Relaxed point defects in SrCaMgP2 (Cmc21)

Each is one defect in a periodic cell, named by the atoms that it adds and removes. Nearby atoms may have rearranged, and its site needn't be the most stable one. Unless it was free, the lattice is the bulk crystal's, which may come from another functional.

La in place of one Ca atom (Ca9LaMg10P20Sr10, charge -1, atomic moments summing to 0.6 μB), loosely relaxed in r2SCAN:
50
Lattice="8.5407 0 -7.0316 2.1352 -8.2992 7.0316 -2.1352 -8.2992 -7.0316" pbc="T T T"
La 6.411 -7.698 -11.812
Sr 6.393 -11.628 -10.498
P 4.251 -9.256 -10.347
P 6.411 -5.472 -9.949
Mg 4.257 -6.685 -9.387
Ca 2.131 -8.808 -8.314
Ca 6.402 -8.8 -8.284
Sr 4.28 -13.28 -7.023
Sr 2.143 -4.97 -7.011
Sr 6.399 -4.967 -6.969
P 0.028 -7.361 -6.906
P 4.266 -7.375 -6.839
P 8.549 -7.372 -6.844
P 2.129 -11.094 -6.577
P 6.398 -11.091 -6.574
P 8.541 -2.754 -6.518
Mg 0.019 -9.881 -5.9
Mg 4.257 -9.877 -5.909
Mg 8.545 -9.887 -5.913
Mg 6.386 -1.581 -5.899
Ca 2.11 -7.763 -4.776
Ca 6.4 -7.812 -4.787
Sr 6.42 -11.652 -3.487
Sr 2.142 -11.634 -3.51
Sr 0.008 -3.368 -3.507
Sr 4.267 -3.321 -3.48
P 0.021 -9.266 -3.306
P 4.264 -9.252 -3.332
P 8.543 -9.261 -3.345
P 4.262 -13.807 -3.051
P 6.409 -5.519 -3.074
P 2.161 -5.504 -3.043
Mg 2.135 -15.017 -2.417
Mg 0.023 -6.691 -2.365
Mg 4.275 -6.723 -2.393
Mg 8.536 -6.734 -2.427
Ca 2.147 -8.818 -1.265
Ca 6.398 -8.823 -1.283
Sr 0.011 -13.255 -0.057
Sr 2.121 -4.975 0.02
P 8.512 -7.36 0.125
P 4.283 -7.356 0.181
P 2.144 -11.089 0.46
P 6.408 -11.085 0.459
Mg 4.286 -9.876 1.132
Ca 2.144 -7.806 2.224
Ca 6.433 -7.773 2.261
P 4.255 -9.251 3.689
P 2.132 -5.523 3.934
Ca 2.136 -8.823 5.742

La in place of one Ca atom (Ca9LaMg10P20Sr10, atomic moments summing to 0.3 μB), loosely relaxed in r2SCAN:
50
Lattice="8.5407 0 -7.0316 2.1352 -8.2992 7.0316 -2.1352 -8.2992 -7.0316" pbc="T T T"
La 6.412 -7.706 -11.832
Sr 6.392 -11.619 -10.499
P 4.265 -9.222 -10.363
P 6.412 -5.507 -9.985
Mg 4.245 -6.709 -9.361
Ca 2.132 -8.814 -8.313
Ca 6.407 -8.806 -8.271
Sr 2.128 -4.97 -7.01
P 0.022 -7.35 -6.878
Sr 6.409 -4.989 -6.919
P 4.261 -7.365 -6.833
P 8.558 -7.368 -6.832
P 2.135 -11.096 -6.584
P 6.4 -11.095 -6.572
P 8.538 -2.756 -6.528
Mg 0.029 -9.893 -5.918
Mg 4.262 -9.881 -5.914
Mg 8.544 -9.888 -5.907
Mg 6.373 -1.594 -5.924
Ca 2.128 -7.782 -4.772
Ca 6.4 -7.815 -4.789
Sr 2.157 -11.621 -3.51
Sr 6.413 -11.631 -3.499
Sr 0.012 -3.334 -3.508
Sr 4.258 -3.318 -3.481
P 8.533 -9.258 -3.336
P 0.006 -9.234 -3.321
P 4.273 -9.25 -3.339
P 6.406 -5.516 -3.085
P 4.276 -13.808 -3.04
P 2.139 -5.509 -3.034
Mg 2.134 -15.02 -2.423
Mg 4.271 -6.724 -2.394
Mg 8.536 -6.73 -2.436
Mg 0.034 -6.715 -2.322
Ca 2.157 -8.83 -1.268
Ca 6.391 -8.821 -1.278
Sr 0.005 -13.237 -0.098
Sr 2.138 -4.98 0.047
Sr 6.406 -4.978 -0.014
P 8.519 -7.354 0.145
P 4.277 -7.361 0.182
P 2.141 -11.09 0.468
P 6.403 -11.105 0.46
Mg 4.286 -9.879 1.131
Ca 2.145 -7.811 2.232
Ca 6.422 -7.773 2.247
P 4.261 -9.24 3.698
P 2.138 -5.512 3.921
Ca 2.129 -8.813 5.736

La in place of one Ca atom (Ca19LaMg20P40Sr20, charge +1), relaxed in r2SCAN:
100
Lattice="0 0 -14.0632 10.6759 8.2992 -7.0316 10.6759 -8.2992 -7.0316" pbc="T T T"
P 19.225 -0.913 -24.433
P 17.082 2.79 -24.127
Mg 14.944 1.573 -23.474
Mg 19.177 1.589 -23.405
Ca 12.809 -0.514 -22.36
Ca 17.058 -0.522 -22.35
Sr 14.947 -4.958 -21.084
Sr 12.805 3.326 -21.067
P 10.674 0.945 -20.907
P 14.94 0.939 -20.906
P 19.205 0.929 -20.889
P 12.806 -2.787 -20.618
P 17.073 -2.79 -20.623
P 10.675 5.543 -20.59
Mg 10.675 -1.564 -19.958
Mg 14.939 -1.574 -19.962
Mg 19.203 -1.585 -19.964
La 10.675 -7.736 -18.856
Ca 8.543 0.519 -18.843
Ca 12.808 0.518 -18.842
Ca 17.068 0.503 -18.847
Sr 6.395 4.96 -17.551
Sr 14.958 4.961 -17.55
Sr 8.537 -3.322 -17.542
Sr 12.816 -3.322 -17.542
Sr 10.676 4.95 -17.528
P 19.213 -0.955 -17.392
P 6.413 -0.944 -17.391
P 10.676 -0.943 -17.389
P 14.942 -0.943 -17.392
P 8.542 2.793 -17.105
P 12.811 2.793 -17.105
P 17.081 2.782 -17.118
P 10.677 -5.531 -17.026
Mg 6.41 1.574 -16.453
Mg 14.942 1.574 -16.454
Mg 19.216 1.566 -16.498
Mg 10.676 1.572 -16.446
Ca 4.288 -0.51 -15.345
Ca 8.543 -0.511 -15.326
Ca 12.81 -0.511 -15.326
Ca 17.064 -0.511 -15.344
Ca 10.677 7.801 -15.29
Sr 6.396 -4.967 -14.017
Sr 14.953 -4.968 -14.015
Sr 8.537 3.326 -14.032
Sr 12.813 3.326 -14.033
Sr 10.676 -4.971 -13.938
P 6.397 0.946 -13.879
P 10.674 0.943 -13.875
P 14.951 0.946 -13.879
P 2.124 0.952 -13.907
P 19.224 0.952 -13.908
P 4.275 -2.783 -13.593
P 8.537 -2.784 -13.592
P 12.811 -2.784 -13.592
P 17.074 -2.785 -13.595
P 10.675 5.519 -13.598
Mg 2.164 -1.595 -12.962
Mg 19.186 -1.595 -12.962
Mg 6.407 -1.564 -12.938
Mg 10.675 -1.567 -12.936
Mg 14.944 -1.564 -12.938
Ca 10.676 -7.832 -11.82
Ca 4.284 0.528 -11.813
Ca 8.541 0.516 -11.811
Ca 12.81 0.515 -11.811
Ca 17.067 0.529 -11.814
Sr 8.529 -3.318 -10.535
Sr 12.824 -3.318 -10.536
Sr 10.677 4.943 -10.547
Sr 6.404 4.962 -10.519
Sr 14.949 4.962 -10.52
P 2.128 -0.913 -10.369
P 6.398 -0.938 -10.364
P 10.676 -0.945 -10.36
P 14.955 -0.938 -10.363
P 10.676 -5.517 -10.148
P 4.271 2.789 -10.063
P 8.541 2.784 -10.071
P 12.812 2.784 -10.07
Mg 6.408 1.573 -9.411
Mg 10.676 1.568 -9.418
Mg 2.175 1.588 -9.342
Ca 4.296 -0.521 -8.285
Ca 8.544 -0.513 -8.296
Ca 10.676 7.756 -8.342
Sr 10.674 -4.879 -7.156
Sr 6.403 -4.958 -7.021
Sr 8.544 3.326 -7.005
P 2.144 0.929 -6.825
P 6.409 0.939 -6.843
P 4.276 -2.789 -6.559
P 8.542 -2.787 -6.556
Mg 2.147 -1.585 -5.901
Mg 6.412 -1.574 -5.898
Ca 4.284 0.503 -4.783
P 2.14 -0.954 -3.329
P 4.272 2.782 -3.055
Mg 2.136 1.567 -2.435
